Relaxed structures from a DFT study of these cases:
- Mo(CO)6 adsorbed on a full inhibitor layer of butylamine (bound by BuNH2 → C4H10N* + ½ H2; 6.1 per nm²) on bare W(110)
- Mo(CO)6 adsorbed on a full inhibitor layer of butylamine (bound by BuNH2 → C4H10N* + ½ H2; 6.1 per nm²), less one molecule per cell, on bare W(110)
- the reaction Mo(CO)6 → Mo(CO)5* + CO* at a full inhibitor layer of butylamine (bound by BuNH2 → C4H10N* + ½ H2; 6.1 per nm²), less one molecule per cell, on bare W(110)

They can include metastable forms and reference structures, such as a clean host or a free molecule. Learned potentials proposed many of the starting structures, and made any amorphous part.

A slab (C42H90MoN9O6W84), relaxed in r2SCAN+rVV10 with the first 42 atoms held:
232
Lattice="12.9382 0 0 -5.9863 11.47 0 0 0 32.5" pbc="T T F"
W 3.862 0.273 6
W 11.586 0.819 6
W 6.373 1.365 6
W 1.159 1.912 6
W 8.883 2.458 6
W 3.669 3.004 6
W -1.545 3.55 6
W 6.179 4.096 6
W 0.965 4.643 6
W 8.69 5.189 6
W 3.476 5.735 6
W -1.738 6.281 6
W 5.986 6.827 6
W 0.772 7.374 6
W 8.497 7.92 6
W 3.283 8.466 6
W -1.931 9.012 6
W 5.793 9.558 6
W 0.579 10.104 6
W -4.635 10.651 6
W 3.09 11.197 6
W 0 0 8.235
W 7.724 0.546 8.235
W 2.51 1.092 8.235
W 10.235 1.639 8.235
W 5.021 2.185 8.235
W -0.193 2.731 8.235
W 7.531 3.277 8.235
W 2.317 3.823 8.235
W 10.042 4.37 8.235
W 4.828 4.916 8.235
W -0.386 5.462 8.235
W 7.338 6.008 8.235
W 2.124 6.554 8.235
W -3.09 7.101 8.235
W 4.635 7.647 8.235
W -0.579 8.193 8.235
W 7.145 8.739 8.235
W 1.931 9.285 8.235
W -3.283 9.832 8.235
W 4.441 10.378 8.235
W -0.772 10.924 8.235
W 0.767 7.369 10.44
W 3.862 0.272 10.485
W 11.589 0.819 10.472
W 6.37 1.371 10.476
W 1.168 1.922 10.468
W 8.88 2.459 10.483
W 3.674 3.015 10.487
W -1.558 3.535 10.461
W 6.177 4.102 10.489
W 0.97 4.643 10.472
W 8.682 5.184 10.482
W 3.485 5.741 10.488
W -1.749 6.272 10.474
W 5.992 6.839 10.503
W 8.494 7.913 10.49
W 3.289 8.466 10.472
W -1.941 9.007 10.478
W 5.798 9.541 10.458
W 0.567 10.098 10.459
W -4.634 10.649 10.476
W 3.1 11.209 10.452
W -0.379 5.445 12.53
W 1.906 9.266 12.518
W 0.058 0.049 12.557
W 7.67 0.536 12.64
W 2.563 1.06 12.677
W 10.283 1.579 12.674
W 5.013 2.251 12.674
W -0.176 2.694 12.69
W 7.558 3.192 12.668
W 2.294 3.918 12.672
W 10.051 4.318 12.679
W 4.854 4.873 12.691
W 7.34 6.069 12.681
W 2.124 6.549 12.696
W -3.082 7.007 12.664
W 4.597 7.764 12.682
W -0.584 8.177 12.678
W 7.141 8.745 12.725
W -3.289 9.883 12.676
W 4.404 10.391 12.673
W -0.768 10.833 12.661
N 10.195 0.205 14.414
N 3.83 1.619 14.42
N 1.01 3.273 14.377
N 8.921 3.548 14.394
N 6.147 5.435 14.416
N 3.304 7.157 14.389
N -1.713 7.444 14.385
N -4.483 9.246 14.414
N 0.611 11.278 14.38
H 9.156 2.614 14.733
H -1.465 6.513 14.717
H 0.834 10.338 14.707
H 4.109 0.713 14.794
H 1.346 2.402 14.783
H 6.43 4.53 14.789
H 3.626 6.284 14.805
H -4.188 8.349 14.798
H 3.296 11.456 14.806
H 0.041 4.993 15.078
H 2.362 8.899 15.077
H 11.988 0.877 15.237
H 3.275 3.477 15.23
H 5.617 7.299 15.231
H -5.169 11.064 15.194
H 6.141 1.621 15.325
H 8.579 5.399 15.306
H -2.159 9.26 15.341
C 11.168 0.208 15.523
C 0.582 4.124 15.491
C 2.911 8.039 15.496
C -4.623 10.179 15.542
C 6.617 0.672 15.572
C 3.751 2.549 15.563
C 9.001 4.428 15.575
C 6.079 6.363 15.563
C -1.664 8.315 15.573
H 5.601 10.673 15.627
H 7.655 0.932 15.835
H 10.057 4.621 15.821
H -0.617 8.574 15.797
H -3.633 10.558 15.842
H 4.764 2.849 15.871
H 7.097 6.644 15.87
H -1.252 3.136 15.996
H 1.456 4.543 16.005
H 3.804 8.466 15.973
H 1.084 7.073 16.069
H 2.019 1.677 16.519
C -0.301 3.379 16.486
H 4.334 5.506 16.508
C 2.051 7.316 16.529
H 6.622 9.265 16.514
H 7.275 3.606 16.571
H -3.293 7.333 16.586
H -1.045 11.206 16.556
H 9.99 1.55 16.706
H 0.168 2.417 16.727
C 3.038 1.981 16.782
C 8.321 3.843 16.802
C 5.354 5.802 16.778
H 2.52 6.353 16.764
C -2.261 7.641 16.795
C 7.642 9.577 16.766
C -0.003 11.469 16.775
C 10.575 0.637 16.852
H 0.503 10.51 16.937
H -1.713 6.708 16.973
H 2.807 10.882 17.003
H 3.534 1.061 17.109
H 8.782 2.882 17.055
H 5.84 4.879 17.111
H 8.166 8.663 17.066
H 11.389 0.917 17.525
H -1.052 5.085 17.546
H 4.281 10.092 17.505
C 3.744 11.046 17.546
H 0.188 0.01 17.62
H 2.485 3.879 17.633
H 4.815 7.707 17.609
H 1.343 9.027 17.628
C -0.531 4.152 17.778
H 7.891 5.699 17.793
C 1.849 8.079 17.833
H 5.517 1.756 17.929
C 3.008 2.969 17.943
C 5.327 6.796 17.933
H -2.775 9.417 17.892
C -5.307 10.554 17.936
C 6.086 0.829 18.044
C 8.412 4.763 18.01
C -2.196 8.501 18.047
H 7.127 1.137 18.179
H 4.03 3.285 18.182
H 0.436 4.45 18.195
H 9.459 5.039 18.171
H 6.351 7.106 18.168
H -1.163 8.826 18.203
H -4.278 10.841 18.18
H 2.822 8.346 18.256
H 10.638 3.09 18.459
H 0.082 6.988 18.454
C -1.321 3.392 18.835
C 1.047 7.293 18.861
H 1.349 2.014 18.962
H 3.654 5.886 18.965
H 5.932 9.676 18.962
C 3.455 11.401 18.999
H 8.983 0.919 19.083
H -0.798 2.483 19.146
H 6.819 3.794 19.12
C 2.35 2.39 19.186
C 4.662 6.244 19.185
H 1.573 6.385 19.162
H -3.74 7.461 19.16
C 6.953 9.999 19.18
H -1.425 11.253 19.18
C 5.611 0.074 19.277
C 7.847 4.13 19.273
C -2.699 7.771 19.285
H 0.203 10.626 19.42
H -2.112 6.866 19.469
H 2.782 10.681 19.47
H 2.934 1.551 19.571
H 8.434 3.255 19.568
H 5.225 5.403 19.591
H 7.497 9.135 19.568
H 4.381 11.426 19.578
H -1.478 4.003 19.727
H 0.86 7.882 19.762
H 2.26 3.134 19.982
H 4.584 7.003 19.967
H 6.909 10.742 19.979
H 7.849 4.829 20.113
H 5.715 0.674 20.182
H -2.641 8.397 20.175
O 5.009 3.236 21.136
O -3.417 10.742 21.057
C -2.99 11.459 21.839
C 4.551 2.509 21.89
O 1.038 2.928 23.134
C 2.004 2.323 23.211
O 0.466 11.006 23.196
C 5.489 0.147 23.252
Mo 3.747 1.236 23.281
C -3.025 11.464 24.721
C 4.482 2.444 24.776
O -3.459 10.779 25.524
O 4.889 3.106 25.613

A slab (C42H90MoN9O6W84), relaxed in r2SCAN+rVV10 with the first 42 atoms held:
232
Lattice="12.9382 0 0 -5.9863 11.47 0 0 0 32.5" pbc="T T F"
W 3.862 0.273 6
W 11.586 0.819 6
W 6.373 1.365 6
W 1.159 1.912 6
W 8.883 2.458 6
W 3.669 3.004 6
W -1.545 3.55 6
W 6.179 4.096 6
W 0.965 4.643 6
W 8.69 5.189 6
W 3.476 5.735 6
W -1.738 6.281 6
W 5.986 6.827 6
W 0.772 7.374 6
W 8.497 7.92 6
W 3.283 8.466 6
W -1.931 9.012 6
W 5.793 9.558 6
W 0.579 10.104 6
W -4.635 10.651 6
W 3.09 11.197 6
W 0 0 8.235
W 7.724 0.546 8.235
W 2.51 1.092 8.235
W 10.235 1.639 8.235
W 5.021 2.185 8.235
W -0.193 2.731 8.235
W 7.531 3.277 8.235
W 2.317 3.823 8.235
W 10.042 4.37 8.235
W 4.828 4.916 8.235
W -0.386 5.462 8.235
W 7.338 6.008 8.235
W 2.124 6.554 8.235
W -3.09 7.101 8.235
W 4.635 7.647 8.235
W -0.579 8.193 8.235
W 7.145 8.739 8.235
W 1.931 9.285 8.235
W -3.283 9.832 8.235
W 4.441 10.378 8.235
W -0.772 10.924 8.235
W 0.767 7.369 10.44
W 3.862 0.272 10.485
W 11.589 0.818 10.471
W 6.37 1.371 10.476
W 1.168 1.922 10.467
W 8.88 2.459 10.483
W 3.674 3.015 10.486
W -1.558 3.535 10.46
W 6.177 4.102 10.489
W 0.97 4.643 10.473
W 8.682 5.185 10.483
W 3.485 5.741 10.488
W -1.749 6.272 10.475
W 5.992 6.839 10.503
W 8.493 7.913 10.491
W 3.289 8.466 10.472
W -1.941 9.007 10.478
W 5.798 9.541 10.459
W 0.567 10.098 10.459
W -4.634 10.649 10.475
W 3.1 11.209 10.452
W -0.38 5.445 12.53
W 1.907 9.266 12.519
W 0.058 0.049 12.556
W 7.671 0.537 12.64
W 2.563 1.06 12.675
W 10.283 1.58 12.673
W 5.014 2.251 12.672
W -0.176 2.694 12.69
W 7.558 3.193 12.669
W 2.293 3.918 12.672
W 10.05 4.318 12.681
W 4.854 4.873 12.692
W 7.339 6.07 12.682
W 2.124 6.549 12.697
W -3.083 7.008 12.665
W 4.595 7.764 12.683
W -0.584 8.177 12.678
W 7.14 8.746 12.726
W -3.289 9.883 12.676
W 4.403 10.391 12.674
W -0.767 10.833 12.661
N 10.197 0.207 14.415
N 3.831 1.616 14.415
N 1.006 3.275 14.377
N 8.919 3.552 14.397
N 6.146 5.437 14.417
N 3.301 7.156 14.391
N -1.713 7.446 14.386
N -4.484 9.248 14.414
N 0.613 11.279 14.382
H 9.158 2.619 14.734
H -1.465 6.515 14.718
H 0.836 10.339 14.71
H 4.111 0.711 14.79
H 1.341 2.404 14.784
H 6.43 4.531 14.789
H 3.623 6.284 14.807
H -4.189 8.352 14.8
H 3.298 11.459 14.807
H 0.03 4.992 15.075
H 2.356 8.897 15.078
H 11.989 0.881 15.238
H 3.274 3.474 15.221
H 5.609 7.298 15.235
H -5.169 11.067 15.192
H 6.146 1.625 15.322
H 8.568 5.4 15.314
H -2.163 9.26 15.343
C 11.172 0.209 15.522
C 0.575 4.127 15.489
C 2.908 8.038 15.497
C -4.619 10.185 15.54
C 6.62 0.675 15.572
C 3.751 2.548 15.556
C 8.995 4.431 15.58
C 6.075 6.363 15.565
C -1.663 8.318 15.573
H 5.608 10.675 15.62
H 7.658 0.934 15.835
H 10.05 4.629 15.825
H -0.616 8.582 15.792
H -3.628 10.567 15.833
H 4.763 2.849 15.865
H 7.092 6.647 15.873
H -1.255 3.135 16
H 1.448 4.552 16.001
H 3.801 8.469 15.971
H 1.087 7.063 16.074
H 2.017 1.675 16.509
C -0.304 3.381 16.488
H 4.334 5.494 16.506
C 2.052 7.315 16.533
H 6.631 9.275 16.531
H 7.275 3.593 16.575
H -3.283 7.327 16.591
H -1.042 11.207 16.555
H 9.988 1.54 16.712
H 0.168 2.42 16.728
C 5.984 0.009 16.778
C 3.035 1.981 16.773
C 8.319 3.838 16.806
C 5.351 5.795 16.779
H 2.529 6.356 16.772
C -2.251 7.64 16.797
C 7.654 9.588 16.772
C 10.579 0.63 16.854
H -1.697 6.71 16.972
H 0.51 10.526 16.955
H 2.822 10.858 16.996
H 3.531 1.063 17.105
H 8.788 2.879 17.054
H 5.843 4.874 17.108
H 8.181 8.674 17.071
H 11.392 0.912 17.527
H -1.059 5.085 17.548
H 4.3 10.082 17.506
C 3.754 11.032 17.544
H 0.206 0.023 17.623
H 2.489 3.887 17.606
H 4.791 7.69 17.62
H 1.328 9.022 17.626
C -0.534 4.154 17.78
H 7.875 5.685 17.809
C 1.844 8.081 17.833
H 5.51 1.784 17.898
C 3.003 2.975 17.927
C 5.317 6.784 17.938
H -2.767 9.414 17.896
C -5.283 10.571 17.937
C 6.071 0.856 18.038
C 8.405 4.751 18.02
C -2.187 8.498 18.05
H 7.111 1.16 18.185
H 4.025 3.287 18.172
H 0.433 4.455 18.195
H 9.45 5.035 18.181
H 6.338 7.107 18.17
H -1.155 8.825 18.207
H -4.251 10.863 18.165
H 2.815 8.36 18.254
H 10.638 3.089 18.464
H 0.091 6.973 18.462
C -1.321 3.392 18.838
H 1.327 2.048 18.943
C 1.053 7.29 18.866
H 3.661 5.845 18.971
H 5.973 9.697 18.993
C 3.453 11.383 18.995
H 8.969 0.896 19.076
H -0.797 2.485 19.149
H 6.82 3.766 19.129
C 2.331 2.416 19.169
C 4.664 6.218 19.19
H 1.59 6.389 19.169
H -3.729 7.449 19.157
C 6.997 10.022 19.194
H -1.462 11.295 19.159
C 5.57 0.123 19.274
C 7.847 4.107 19.28
C -2.69 7.765 19.286
H 0.162 10.682 19.448
H -2.099 6.864 19.472
H 2.786 10.655 19.462
H 2.903 1.577 19.573
H 8.44 3.233 19.566
H 5.241 5.383 19.59
H 7.547 9.16 19.577
H 4.376 11.42 19.579
H -1.477 4.002 19.731
H 0.861 7.88 19.765
H 2.24 3.174 19.95
H 4.577 6.972 19.976
H 6.964 10.77 19.989
H 7.849 4.799 20.125
H 5.649 0.744 20.17
H -2.638 8.392 20.177
O 4.936 3.239 21.241
O -3.294 10.725 21.187
C 2.867 0.092 21.947
C 4.291 2.648 21.976
O 0.493 3.005 22.253
C 1.447 2.507 22.636
Mo 3.155 1.589 23.317
C 4.858 0.647 23.979
O 5.806 0.119 24.334
C 2.038 0.534 24.684
C 3.424 3.087 24.7
O -4.57 11.42 25.443
O 3.572 3.922 25.465

A slab (C36H90N9W84), relaxed in r2SCAN+rVV10 with the first 42 atoms held:
219
Lattice="12.9382 0 0 -5.9863 11.47 0 0 0 27.5" pbc="T T F"
W 3.862 0.273 6
W 11.586 0.819 6
W 6.373 1.365 6
W 1.159 1.912 6
W 8.883 2.458 6
W 3.669 3.004 6
W -1.545 3.55 6
W 6.179 4.096 6
W 0.965 4.643 6
W 8.69 5.189 6
W 3.476 5.735 6
W -1.738 6.281 6
W 5.986 6.827 6
W 0.772 7.374 6
W 8.497 7.92 6
W 3.283 8.466 6
W -1.931 9.012 6
W 5.793 9.558 6
W 0.579 10.104 6
W -4.635 10.651 6
W 3.09 11.197 6
W 0 0 8.235
W 7.724 0.546 8.235
W 2.51 1.092 8.235
W 10.235 1.639 8.235
W 5.021 2.185 8.235
W -0.193 2.731 8.235
W 7.531 3.277 8.235
W 2.317 3.823 8.235
W 10.042 4.37 8.235
W 4.828 4.916 8.235
W -0.386 5.462 8.235
W 7.338 6.008 8.235
W 2.124 6.554 8.235
W -3.09 7.101 8.235
W 4.635 7.647 8.235
W -0.579 8.193 8.235
W 7.145 8.739 8.235
W 1.931 9.285 8.235
W -3.283 9.832 8.235
W 4.441 10.378 8.235
W -0.772 10.924 8.235
W 1.159 1.916 10.447
W 3.861 0.269 10.481
W 11.595 0.833 10.486
W 6.368 1.366 10.479
W 8.877 2.459 10.479
W 3.673 3.007 10.476
W -1.544 3.545 10.475
W 6.173 4.101 10.483
W 0.964 4.621 10.475
W 8.681 5.175 10.465
W 3.481 5.746 10.48
W -1.738 6.258 10.477
W 5.987 6.844 10.498
W 0.76 7.348 10.459
W 8.492 7.92 10.48
W 3.285 8.466 10.476
W -1.932 9.014 10.466
W 5.792 9.547 10.462
W 0.572 10.099 10.461
W -4.633 10.653 10.478
W 3.099 11.208 10.453
W 1.911 9.265 12.528
W 0.058 0.044 12.552
W 10.267 1.562 12.639
W 2.334 3.888 12.574
W -3.138 7.001 12.564
W -0.595 8.19 12.645
W 7.665 0.538 12.656
W 2.543 1.079 12.673
W 4.995 2.25 12.666
W 7.544 3.188 12.665
W 10.01 4.309 12.681
W 4.879 4.881 12.676
W -0.407 5.474 12.668
W 7.329 6.052 12.67
W 2.145 6.537 12.71
W 4.606 7.754 12.688
W 7.14 8.753 12.726
W -3.269 9.857 12.68
W 4.399 10.382 12.7
W -0.772 10.828 12.674
W -0.171 2.761 12.834
N -1.144 6.873 14.255
N 10.172 0.2 14.432
N 3.745 1.639 14.393
N 8.923 3.527 14.393
N 6.181 5.412 14.412
H -2.086 6.451 14.423
N 3.358 7.084 14.409
N -4.413 9.188 14.408
N 0.586 11.296 14.392
H 9.165 2.584 14.697
H 0.833 10.362 14.717
H 9.249 0.057 14.836
H 4.045 0.766 14.825
N 0.185 2.875 14.8
H 6.464 4.503 14.776
H 3.691 6.206 14.804
H -4.147 8.27 14.763
H 12.119 0.283 15.147
H 0.815 2.157 15.142
H 2.863 3.416 15.116
H 2.266 8.689 15.204
H 5.573 7.223 15.308
H -4.952 11.017 15.27
H 5.969 1.581 15.387
H -0.805 4.559 15.445
C 11.109 0.471 15.528
C 3.539 2.62 15.471
H 8.464 5.285 15.455
C 3.033 7.969 15.538
H 0.038 8.113 15.481
C 6.539 0.674 15.597
C 9.027 4.365 15.605
C 6.176 6.346 15.556
C -0.673 7.287 15.593
C -4.413 10.106 15.556
H 4.486 3.131 15.702
H 7.189 6.743 15.721
H 7.554 1.019 15.841
H 11.091 1.539 15.772
C -0.044 3.868 15.822
H 10.073 4.668 15.759
H 3.909 8.572 15.811
H -3.382 10.435 15.767
H 0.871 4.475 15.956
H -0.129 6.454 16.043
H -2.332 8.547 16.112
H 1.658 6.635 16.524
C -1.802 7.685 16.529
H 1.995 1.604 16.598
H -2.525 6.858 16.587
H 6.882 9.259 16.646
H 5.017 10.079 16.612
H -1.023 11.062 16.596
H 7.542 3.269 16.719
H 4.698 5.292 16.714
C 3.004 2.002 16.754
C 8.578 3.609 16.842
C 5.709 5.694 16.846
C 2.55 7.212 16.77
C 7.936 9.498 16.816
C 4.903 11.15 16.807
C 0.008 11.387 16.796
H 9.183 2.699 16.909
H 0.587 10.462 16.91
H 3.618 1.134 17.018
H 8.434 8.542 17.025
H -1.482 2.916 17.13
H 6.337 4.824 17.061
H 3.308 6.481 17.059
H 2.789 10.79 17.102
C -0.468 3.326 17.188
H 9.265 0.975 17.355
H 0.183 2.492 17.476
C 3.583 11.411 17.527
H 5.716 11.433 17.482
H 2.368 3.84 17.671
H 1.459 8.806 17.71
H -5.23 11.414 17.764
C 3.015 2.99 17.912
H 5.072 7.487 17.857
C -1.265 7.994 17.924
C 2.298 8.144 17.946
H -0.799 8.982 17.916
H 5.491 1.634 17.995
H 4.025 3.405 18.011
H -1.095 5.222 17.958
C 5.761 6.652 18.03
C -4.842 10.421 18.018
C 6.079 0.713 18.09
C 8.746 4.386 18.138
H 8.17 5.317 18.095
H 6.758 7.103 18.079
H -0.463 7.288 18.15
H 3.17 8.793 18.055
H 7.114 1.038 18.235
H 9.793 4.688 18.234
H -3.774 10.576 18.213
C -0.431 4.405 18.261
H 0.574 4.839 18.302
H -3.098 8.658 18.873
C -2.304 7.929 19.031
C 3.68 11.187 19.032
H -2.768 6.939 19.077
H 6.333 9.775 19.094
H 1.614 1.896 19.16
C 2.598 2.364 19.236
H 1.195 6.757 19.215
H -1.399 11.049 19.19
H 7.28 3.281 19.295
H 4.493 5.442 19.311
C 2.041 7.444 19.273
C 7.402 9.906 19.272
H 4.041 10.185 19.273
C -0.367 11.392 19.307
H 8.915 2.644 19.417
C 8.333 3.568 19.354
C 5.446 5.975 19.356
H 10.371 0.427 19.476
H 3.305 1.586 19.535
H 0.255 10.505 19.452
H 2.714 11.316 19.527
H 11.111 3.462 19.628
C -0.83 3.906 19.643
H 6.214 5.242 19.61
H 2.912 6.865 19.583
H 7.801 8.935 19.577
H -0.136 3.143 20
H 2.556 3.105 20.037
H -1.856 8.135 20.006
H 1.825 8.167 20.064
H -5.416 10.595 20.111
H 5.671 0.52 20.22
H 5.39 6.695 20.175
H 8.48 4.12 20.285
H -0.839 4.717 20.374

A slab (C42H90MoN9O6W84), relaxed in r2SCAN+rVV10 with the first 42 atoms held:
232
Lattice="12.9382 0 0 -5.9863 11.47 0 0 0 32.5" pbc="T T F"
W 3.862 0.273 6
W 11.586 0.819 6
W 6.373 1.365 6
W 1.159 1.912 6
W 8.883 2.458 6
W 3.669 3.004 6
W -1.545 3.55 6
W 6.179 4.096 6
W 0.965 4.643 6
W 8.69 5.189 6
W 3.476 5.735 6
W -1.738 6.281 6
W 5.986 6.827 6
W 0.772 7.374 6
W 8.497 7.92 6
W 3.283 8.466 6
W -1.931 9.012 6
W 5.793 9.558 6
W 0.579 10.104 6
W -4.635 10.651 6
W 3.09 11.197 6
W 0 0 8.235
W 7.724 0.546 8.235
W 2.51 1.092 8.235
W 10.235 1.639 8.235
W 5.021 2.185 8.235
W -0.193 2.731 8.235
W 7.531 3.277 8.235
W 2.317 3.823 8.235
W 10.042 4.37 8.235
W 4.828 4.916 8.235
W -0.386 5.462 8.235
W 7.338 6.008 8.235
W 2.124 6.554 8.235
W -3.09 7.101 8.235
W 4.635 7.647 8.235
W -0.579 8.193 8.235
W 7.145 8.739 8.235
W 1.931 9.285 8.235
W -3.283 9.832 8.235
W 4.441 10.378 8.235
W -0.772 10.924 8.235
W -1.544 3.545 10.442
W 8.677 5.178 10.441
W 8.483 7.932 10.439
W 5.8 9.555 10.45
W 3.857 0.254 10.509
W 11.598 0.815 10.478
W 6.374 1.377 10.453
W 1.164 1.913 10.486
W 8.892 2.464 10.462
W 3.667 3.002 10.493
W 6.164 4.106 10.46
W 0.977 4.633 10.475
W 3.461 5.74 10.49
W -1.717 6.27 10.459
W 5.974 6.848 10.477
W 0.77 7.381 10.501
W 3.28 8.472 10.469
W -1.914 9.005 10.468
W 0.565 10.097 10.512
W -4.638 10.649 10.494
W 3.102 11.184 10.452
W 7.71 0.665 12.63
W 10.287 1.576 12.623
W 5.025 2.266 12.64
W 7.586 3.272 12.635
W -0.421 5.439 12.647
W 7.253 6.031 12.619
W -3.251 6.917 12.559
W -5.904 11.437 12.634
W 2.603 1.157 12.712
W -0.18 2.708 12.672
W 2.24 3.902 12.7
W 10.068 4.284 12.651
W 4.848 4.892 12.659
W 2.146 6.556 12.691
W 4.564 7.734 12.677
W 1.881 9.325 12.678
W -3.216 9.748 12.692
W 4.427 10.382 12.663
W 7.069 8.714 12.801
W -0.638 10.957 12.768
W -0.718 8.076 12.939
C -2.563 8.18 14.093
C 0.178 9.478 14.085
C -3.729 10.933 14.18
N 9.963 0.176 14.339
N 3.861 1.974 14.41
N 0.879 2.993 14.449
N 9.028 3.53 14.365
N 6.287 5.221 14.378
N 3.495 6.96 14.41
O 1.337 0.336 14.469
N 6.785 0.555 14.48
N -0.529 6.504 14.45
H 6.596 4.279 14.631
O -3.179 7.114 14.618
H 1.362 2.143 14.712
H 9.199 2.589 14.705
H 3.789 6.026 14.696
O 1.343 9.532 14.736
H 3.056 11.376 14.678
H -1.476 6.419 14.818
N 7.275 8.797 14.751
H 1.049 11.143 14.94
H 4.09 1.144 14.966
H 2.906 3.78 15.053
H 8.126 8.329 15.071
H 10.34 4.966 15.208
H 10.921 1.787 15.266
H 4.621 3.733 15.318
H 5.934 2.288 15.371
C 3.724 3.115 15.366
Mo -2.042 9.804 15.39
H 11.702 0.269 15.519
C 10.717 0.728 15.474
H -0.494 4.12 15.534
C 9.397 4.47 15.466
H 8.665 5.267 15.52
H 1.186 5.961 15.506
H 5.719 9.879 15.528
C 6.705 1.548 15.573
H 7.636 2.114 15.61
C 6.412 6.005 15.641
C 0.346 6.643 15.626
H 7.358 6.552 15.642
H 2.638 8.46 15.627
C 0.409 3.544 15.73
H 5.642 6.768 15.661
H 0.763 7.649 15.673
C 3.467 7.764 15.667
H 4.379 8.365 15.723
C 6.722 9.579 15.835
H 7.314 10.499 15.946
H 1.153 4.231 16.139
H -0.767 1.936 16.537
H 9.054 1.202 16.726
C -2.903 8.697 16.708
C -0.605 9.548 16.72
C 9.986 0.641 16.8
H 0.918 1.705 16.77
H 2.614 1.99 16.771
C 0.137 2.469 16.787
C 3.49 2.626 16.782
H 10.494 3.185 16.786
C 9.581 3.782 16.811
H 7.198 4.391 16.81
H 5.474 4.489 16.826
H -0.938 5.388 16.792
H 2.46 6.276 16.838
C -2.759 10.995 16.778
H 5.495 0.395 16.885
C 6.476 0.867 16.911
C 6.371 5.102 16.868
H 4.186 6.176 16.922
C -0.47 6.366 16.882
C 3.358 6.883 16.906
H -1.289 7.083 16.895
H 2.808 10.308 16.871
H 7.186 0.044 17.013
H 8.759 3.082 16.961
H 4.314 1.968 17.056
H 7.51 8.155 17.216
C 6.704 8.881 17.186
H 4.491 10.058 17.235
H 5.784 8.31 17.29
C 3.667 10.749 17.384
H 10.587 1.186 17.532
H 2.434 4.28 17.648
O -3.307 8.056 17.593
O 0.127 9.415 17.607
O -3.252 11.454 17.729
C 3.304 3.667 17.878
H 4.133 4.367 17.911
H -2.5 5.419 17.936
H 5.972 2.643 18.034
C 9.613 4.716 18.014
H 8.723 5.336 18.001
C 6.567 1.736 18.154
C -0.004 3.018 18.2
H -0.827 3.734 18.226
C 6.43 5.848 18.2
C 0.288 6.454 18.193
H 7.328 6.464 18.231
H 0.887 7.357 18.182
C 3.324 7.686 18.203
H 2.477 8.373 18.154
H 7.597 2.077 18.299
H 0.986 5.618 18.258
H 5.608 6.558 18.253
H 4.203 8.328 18.254
H -5.076 10.293 18.294
H 6.16 10.657 18.286
C 6.876 9.833 18.361
H 0.88 3.588 18.469
C 3.381 10.911 18.876
H 8.748 0.322 19.053
H 11.757 1.437 19.141
H 0.554 1.165 19.178
H 5.054 0.671 19.279
C -0.216 1.935 19.251
H 2.452 2.208 19.252
C 3.159 3.036 19.258
C 9.694 3.97 19.344
H 2.867 10.054 19.309
C 6.098 0.972 19.388
H 8.932 3.191 19.418
H 7.191 4.226 19.434
C 6.394 4.966 19.441
C -0.584 6.479 19.441
H -1.35 7.255 19.368
H 4.311 11.059 19.431
H 6.679 0.06 19.531
H 10.655 3.479 19.486
H 5.451 4.427 19.538
H 2.395 6.226 19.541
C 3.26 6.885 19.499
H 4.112 2.637 19.604
H -1.088 5.527 19.614
H 4.146 6.267 19.642
C 6.735 9.144 19.712
H 7.489 8.361 19.825
H 5.753 8.679 19.832
H 2.823 3.77 19.993
H 9.547 4.654 20.182
H 6.186 1.578 20.293
H -0.179 2.354 20.259
H 6.516 5.577 20.339
H 0.022 6.691 20.325
H 3.197 7.562 20.355
H 6.868 9.852 20.533
